Relaxed structures from a DFT study of interstitial H in amorphous In-Ga-Zn oxide (In:Ga:Zn = 4:1:1)

They can include metastable forms and reference structures, such as a clean host or a free molecule. Learned potentials proposed many of the starting structures, and made any amorphous part.

A periodic cell (Ga12HIn48O102Zn12, charge -1), relaxed in r2SCAN:
175
Lattice="13.1748 0 0 0 13.1748 0 0 0 13.1748" pbc="T T T"
In 1.199 4.082 0.035
O 1.966 10.649 0.059
In 8.907 4.792 0.179
O 10.199 3.096 0.533
Ga 11.401 10.037 0.485
In 5.517 12.475 0.535
In 4.607 4.714 0.586
Ga 1.397 6.914 0.554
O 12.691 8.651 0.594
O 1.929 2.164 0.752
O 9.65 9.826 0.799
Zn 9.685 1.176 0.996
O 2.547 5.392 0.986
O 9.973 6.632 1.027
H 8.44 12.14 1.043
Ga 6.724 2.245 1.133
Zn 0.758 11.91 1.061
O 3.993 8.505 1.249
Ga 3.132 10.111 1.477
O 7.516 8.157 1.629
O 7.676 11.942 1.63
O 12.325 10.882 1.842
O 5.535 3.423 1.96
O 4.525 11.214 1.986
In 11.586 2.911 2.051
O 5.654 0.766 2.152
O 11.262 0.893 2.169
O 8.163 4.903 2.199
O 1.418 7.59 2.215
O 8.26 1.865 2.265
O 4.881 6.079 2.269
Ga 0.248 9.094 2.371
O 0.145 3.752 2.631
In 5.614 8.131 2.562
In 8.591 10.225 2.575
O 1.682 10.327 2.641
O 0.831 13.107 2.685
In 1.407 1.968 2.794
In 8.843 6.837 2.795
In 2.947 6.511 3.132
In 11.709 12.366 3.212
In 6.295 4.844 3.291
In 7.616 0.225 3.44
Zn 8.955 3.513 3.385
O 3.277 2.546 3.47
Ga 4.591 1.306 3.579
O 6.589 9.791 3.557
O 9.653 11.9 3.588
O 9.384 8.682 3.791
O 12.64 8.501 3.916
In 5.477 11.562 3.955
O 10.76 3.192 4.091
O 6.841 6.878 4.131
In 1.736 11.876 4.165
O 4.163 7.882 4.321
O 3.753 12.881 4.269
O 9.869 5.967 4.396
O 2.015 5.463 4.622
O 5.918 1.69 4.83
O 0.86 2.401 4.84
O 7.683 4.06 4.761
O 12.744 11.388 4.792
In 12.722 4.053 4.881
O 4.802 4.634 5
In 11.116 7.457 4.976
In 7.633 8.704 5.082
In 2.887 3.586 5.291
O 8.79 0.96 5.413
O 2.215 10.186 5.367
Zn 9.332 12.129 5.496
In 0.299 9.415 5.632
In 5.256 6.558 5.749
Zn 6.135 3.478 5.784
Zn 8.593 5.587 5.861
O 12.41 5.877 5.883
O 8.169 10.579 5.949
O 1.504 12.856 6.034
In 10.016 2.54 6.141
In 3.822 9.173 6.112
O 4.901 11.119 6.071
Ga 1.084 1.459 6.449
O 11.504 8.882 6.426
In 6.968 0.965 6.534
O 3.116 1.839 6.519
O 8.849 7.73 6.537
O 5.961 8.589 6.528
O 12.321 0.834 6.592
In 3.575 12.864 6.56
In 1.46 6.14 6.674
O 11.86 3.288 6.771
O 1.503 4.093 6.824
In 12.558 12.027 6.847
O 6.798 5.805 7
O 3.636 7.024 7.037
O 10.45 11.705 7.042
O 0.887 8.021 7.074
O 9.346 4.3 7.221
In 9.69 9.646 7.273
In 6.559 10.816 7.424
O 6.497 2.798 7.543
O 5.205 0.471 7.634
O 0.366 10.469 7.791
In 11.651 5.008 7.889
O 7.604 12.664 7.855
In 7.3 7.674 8.053
O 9.862 1.362 8.179
Zn 4.408 2.24 8.204
O 3.379 9.399 8.255
O 0.973 1.691 8.352
In 12.427 8.354 8.415
O 2.707 12.275 8.434
In 11.976 1.645 8.527
In 7.544 4.394 8.486
Zn 9.449 12.502 8.517
O 7.895 9.631 8.577
O 0.496 5.671 8.725
Ga 2.028 10.561 8.659
O 11.027 6.706 8.801
Ga 3.933 7.714 8.795
O 3.365 3.581 8.988
In 1.308 3.696 8.979
O 10.831 9.552 8.992
Ga 6.05 0.03 9.295
O 5.703 11.399 9.321
O 8.079 6.297 9.422
O 5.681 7.854 9.525
O 12.154 3.479 9.57
O 12.435 13.056 9.673
In 1.351 13.168 9.723
Ga 9.107 1.835 9.786
O 3.125 6.58 9.918
O 5.082 1.422 10.144
O 5.937 4.531 10.066
O 7.606 0.81 10.211
O 8.394 3.433 10.177
O 0.189 8.303 10.272
O 9.588 11.925 10.403
In 9.829 6.498 10.479
O 1.673 10.986 10.48
In 3.858 4.684 10.636
In 1.135 6.508 10.616
In 6.225 9.961 10.729
In 9.932 9.849 10.751
In 6.466 6.379 10.914
O 10.463 1.501 10.996
O 1.871 1.387 11.132
In 6.481 2.703 11.235
O 1.723 4.524 11.163
O 8.024 9.096 11.322
In 11.308 3.305 11.548
O 4.358 9.589 11.53
In 11.366 12.739 11.521
Zn 3.78 1.403 11.684
Zn 3.295 11.195 11.721
O 10.491 8.017 11.772
In 0.649 9.61 11.817
In 8.101 12.748 11.839
O 10.561 5.156 11.865
O 11.764 10.604 11.924
O 4.392 3.266 12.189
O 4.798 6.198 12.223
O 8.06 6.338 12.17
O 6.592 11.447 12.197
O 1.964 7.838 12.266
Zn 3.949 7.978 12.46
O 3.855 12.839 12.501
Ga 0.871 1.305 12.669
O 12.811 2.734 12.819
O 13.12 12.943 12.763
O 6.735 1.008 12.879
O 7.207 3.597 12.995
O 0.048 5.911 12.952
Zn 11.538 6.832 13.087
In 8.681 8.133 13.08
O 9.761 12.826 13.061

A periodic cell (Ga12HIn48O102Zn12, charge -1), relaxed in HSE06:
175
Lattice="13.1748 0 0 0 13.1748 0 0 0 13.1748" pbc="T T T"
O 1.963 10.646 0.058
In 8.912 4.803 0.181
Ga 1.384 6.898 0.548
Ga 11.406 10.03 0.493
In 5.517 12.491 0.542
O 10.222 3.121 0.589
In 4.565 4.737 0.58
O 12.697 8.651 0.605
O 1.869 2.19 0.771
O 9.661 9.805 0.819
Zn 9.704 1.191 1.004
O 2.525 5.375 0.953
O 9.962 6.635 1.015
Ga 6.722 2.255 1.117
Zn 0.751 11.912 1.07
H 8.462 12.153 1.059
O 4.015 8.538 1.25
Ga 3.142 10.132 1.476
O 7.506 8.132 1.613
O 7.71 11.95 1.65
O 12.326 10.878 1.849
O 5.551 3.473 1.911
O 4.531 11.237 1.99
O 5.64 0.796 2.142
In 11.54 2.912 2.135
O 11.267 0.891 2.207
O 8.154 4.926 2.191
O 1.44 7.593 2.2
O 8.244 1.859 2.266
O 4.846 6.098 2.267
Ga 0.265 9.09 2.374
In 5.623 8.138 2.555
In 8.612 10.241 2.59
O 1.688 10.333 2.635
O 0.092 3.718 2.727
O 0.852 13.107 2.704
In 1.39 1.971 2.811
In 8.844 6.85 2.782
In 2.952 6.554 3.155
In 11.709 12.349 3.216
In 6.279 4.876 3.267
In 7.581 0.236 3.432
Zn 8.904 3.508 3.376
O 3.266 2.52 3.478
O 6.595 9.79 3.545
Ga 4.577 1.279 3.588
O 9.68 11.883 3.61
O 9.362 8.684 3.781
O 12.664 8.492 3.923
In 5.497 11.555 3.963
O 10.701 3.191 4.133
O 6.824 6.887 4.124
In 1.746 11.864 4.172
O 4.174 7.903 4.322
O 3.768 12.854 4.28
O 9.87 5.997 4.383
O 2.051 5.486 4.628
O 7.646 4.094 4.734
O 5.904 1.679 4.832
O 12.754 11.386 4.794
O 0.875 2.397 4.876
In 12.687 4 4.911
O 4.791 4.646 4.988
In 11.15 7.434 4.967
In 7.625 8.702 5.075
In 2.883 3.586 5.279
O 8.766 0.973 5.434
O 2.211 10.156 5.353
Zn 9.309 12.133 5.505
In 0.299 9.409 5.644
In 5.249 6.562 5.742
Zn 6.122 3.478 5.751
Zn 8.58 5.603 5.847
O 12.415 5.835 5.879
O 8.165 10.565 5.946
O 1.541 12.841 6.028
In 3.833 9.184 6.109
O 4.915 11.118 6.08
In 9.959 2.558 6.168
O 11.493 8.859 6.414
In 6.943 0.962 6.532
Ga 1.119 1.434 6.464
O 3.135 1.839 6.518
O 8.823 7.724 6.528
O 5.957 8.588 6.521
O 12.374 0.812 6.625
In 1.468 6.144 6.645
In 3.589 12.859 6.57
O 11.818 3.272 6.783
O 1.543 4.114 6.825
In 12.543 12.01 6.83
O 6.771 5.818 7.006
O 3.636 7.044 7.022
O 10.448 11.689 7.044
O 0.844 7.995 7.07
O 9.287 4.29 7.201
In 9.684 9.629 7.254
In 6.574 10.811 7.428
O 6.465 2.803 7.516
O 5.207 0.454 7.65
O 0.36 10.472 7.775
O 7.608 12.662 7.827
In 11.701 4.994 7.904
In 7.294 7.673 8.047
O 9.883 1.354 8.194
Zn 4.432 2.249 8.194
O 3.358 9.399 8.243
O 0.989 1.708 8.363
In 12.407 8.333 8.415
O 2.688 12.279 8.437
In 11.99 1.647 8.52
In 7.511 4.398 8.467
O 7.906 9.618 8.55
Zn 9.445 12.495 8.524
O 0.515 5.658 8.718
Ga 2.015 10.565 8.657
O 11.045 6.668 8.812
Ga 3.951 7.726 8.778
O 3.379 3.561 9.018
In 1.343 3.705 8.956
O 10.807 9.508 8.982
Ga 6.072 0.025 9.3
O 5.748 11.394 9.336
O 8.077 6.296 9.415
O 5.688 7.851 9.519
O 12.145 3.477 9.551
In 1.351 0.006 9.723
O 12.448 13.1 9.717
Ga 9.106 1.818 9.79
O 3.148 6.585 9.896
O 8.336 3.394 10.126
O 5.934 4.55 10.067
O 7.637 0.753 10.205
O 5.129 1.43 10.151
O 0.193 8.302 10.262
O 9.614 11.914 10.418
In 9.82 6.495 10.469
O 1.665 10.977 10.477
In 3.87 4.695 10.633
In 1.172 6.531 10.574
In 9.951 9.847 10.748
In 6.235 9.985 10.77
In 6.467 6.385 10.907
O 10.441 1.517 11.024
O 1.735 4.558 11.137
O 1.894 1.347 11.156
In 6.488 2.721 11.229
O 8.039 9.131 11.33
In 11.309 3.312 11.522
O 4.375 9.594 11.536
In 11.363 12.747 11.535
Zn 3.806 1.398 11.674
Zn 3.288 11.193 11.72
O 10.517 5.129 11.838
O 10.48 8.006 11.756
In 0.652 9.604 11.811
O 11.772 10.596 11.936
In 8.107 12.747 11.857
O 4.4 3.285 12.185
O 4.802 6.205 12.219
O 8.047 6.351 12.168
O 6.612 11.451 12.236
O 1.952 7.828 12.262
Zn 3.945 7.988 12.471
O 3.88 12.832 12.493
Ga 0.86 1.308 12.667
O 12.832 2.751 12.731
O 13.098 12.958 12.789
O 6.728 1.003 12.879
O 7.278 3.557 12.969
O 0.028 5.898 12.98
In 1.198 4.085 13.146
Zn 11.531 6.837 13.086
In 8.675 8.138 13.075
O 9.761 12.84 13.064

A periodic cell (Ga12In48O102Zn12), relaxed in r2SCAN:
174
Lattice="13.1748 0 0 0 13.1748 0 0 0 13.1748" pbc="T T T"
O 1.873 10.633 0.035
In 1.127 4.039 0.181
In 8.897 4.807 0.239
Ga 11.292 10.103 0.519
In 5.431 12.456 0.522
O 10.296 3.18 0.565
In 4.601 4.698 0.619
Ga 1.382 6.88 0.564
O 12.554 8.676 0.641
O 2.035 2.073 0.677
O 9.52 9.939 0.814
Zn 9.725 1.26 0.914
O 2.539 5.387 1.016
Zn 0.678 11.91 1.036
Ga 6.659 2.211 1.102
O 9.921 6.725 1.068
O 3.845 8.408 1.284
Ga 3.001 10.034 1.438
O 7.384 8.285 1.617
O 5.397 0.859 1.888
O 12.24 10.943 1.85
O 4.362 11.172 1.884
O 5.547 3.435 1.992
O 8.244 1.877 2.069
In 11.614 2.921 2.163
O 1.276 7.501 2.246
O 11.137 0.951 2.312
O 0.308 3.668 2.3
O 8.191 5.003 2.275
O 4.846 6.023 2.351
Ga 0.157 9.043 2.376
O 7.071 11.955 2.519
In 5.49 8.069 2.58
O 1.581 10.264 2.637
In 8.391 10.334 2.552
In 1.497 1.918 2.721
O 0.786 13.091 2.672
In 8.733 7.013 2.782
In 2.858 6.456 3.127
In 11.704 12.406 3.246
In 6.324 4.775 3.343
In 8.035 0.415 3.441
Ga 4.605 1.168 3.481
O 3.345 2.46 3.542
O 9.604 12.015 3.626
Zn 9.282 4.18 3.666
O 6.293 9.664 3.702
O 9.219 8.817 3.783
In 5.343 11.493 3.773
O 12.569 8.504 3.948
In 1.673 11.835 4.144
O 10.923 3.337 4.189
O 6.797 6.846 4.178
O 3.696 12.788 4.185
O 9.748 6.051 4.411
O 4.034 7.82 4.369
O 6.152 0.741 4.556
O 2.005 5.401 4.675
O 0.858 2.355 4.769
O 7.705 3.951 4.812
O 12.692 11.388 4.83
In 11.165 7.383 5.021
O 4.842 4.553 5.077
In 7.532 8.736 5.119
In 12.844 4.013 5.166
In 2.906 3.546 5.313
O 8.821 0.957 5.438
O 2.182 10.177 5.37
Zn 9.381 12.092 5.554
In 5.17 6.566 5.735
In 0.261 9.413 5.66
O 8.106 10.624 5.939
Zn 8.585 5.736 6.022
O 12.35 5.862 5.982
O 4.927 11.147 6.036
O 1.511 12.839 6.01
Zn 6.287 3.895 6.135
In 3.818 9.207 6.093
In 9.95 2.577 6.222
Ga 1.077 1.428 6.43
O 11.44 8.849 6.443
In 6.93 1.008 6.502
O 3.12 1.816 6.519
In 3.576 12.828 6.532
O 12.321 0.838 6.585
O 8.738 7.722 6.573
O 5.876 8.542 6.573
O 1.363 4.023 6.791
In 1.527 6.111 6.785
O 11.787 3.263 6.906
In 12.535 12.037 6.902
O 6.72 5.742 7.035
O 3.594 6.915 7.104
O 0.831 7.982 7.071
O 10.431 11.687 7.104
O 9.303 4.354 7.265
In 9.647 9.63 7.287
In 6.526 10.874 7.456
O 5.184 0.488 7.623
O 6.58 2.771 7.6
O 0.336 10.437 7.773
O 7.579 12.718 7.843
In 11.686 5.004 8.016
In 7.21 7.706 8.116
O 9.838 1.38 8.18
O 3.36 9.359 8.226
O 0.975 1.663 8.338
Zn 4.327 2.201 8.263
In 12.398 8.338 8.436
O 2.707 12.218 8.399
O 7.865 9.658 8.544
In 11.966 1.641 8.554
In 7.586 4.408 8.624
Ga 2.004 10.517 8.632
Zn 9.399 12.508 8.553
O 0.541 5.644 8.759
Ga 3.897 7.682 8.822
O 3.348 3.657 8.932
O 11.008 6.699 8.861
O 10.79 9.521 9.004
In 1.286 3.635 9.085
Ga 6.09 0.081 9.293
O 5.746 11.448 9.408
O 8.056 6.337 9.454
O 12.212 3.482 9.617
O 5.631 7.839 9.565
O 12.435 12.983 9.583
In 1.357 13.126 9.686
Ga 9.111 1.81 9.821
O 3.098 6.602 10.005
O 5.103 1.475 10.107
O 5.941 4.545 10.098
O 7.641 0.765 10.254
O 8.42 3.41 10.262
O 0.131 8.252 10.302
O 1.625 10.934 10.443
O 9.568 11.929 10.423
In 9.798 6.548 10.538
In 3.838 4.678 10.66
In 1.098 6.468 10.694
In 9.911 9.87 10.761
O 10.563 1.528 10.915
In 6.204 10.039 10.862
O 1.915 1.391 11.026
In 6.437 6.399 10.971
O 1.725 4.491 11.23
In 6.487 2.707 11.273
O 7.986 9.075 11.276
In 11.4 12.751 11.479
In 11.315 3.344 11.594
O 4.35 9.599 11.615
Zn 3.796 1.411 11.68
Zn 3.202 11.164 11.693
O 10.445 8.069 11.822
In 0.557 9.598 11.816
O 10.53 5.187 11.896
O 11.723 10.611 11.946
In 8.136 12.743 11.959
O 4.418 3.258 12.193
O 8.033 6.364 12.225
O 4.774 6.188 12.267
O 1.909 7.856 12.301
O 3.886 12.796 12.35
Zn 3.896 7.949 12.457
O 6.736 11.348 12.474
Ga 0.939 1.291 12.582
O 12.861 2.665 12.722
O 0.008 12.924 12.67
O 6.722 1.006 12.805
O 0.013 5.917 12.936
O 7.189 3.63 13.03
O 9.886 12.903 13.023
Zn 11.513 6.883 13.143
In 8.618 8.196 13.093
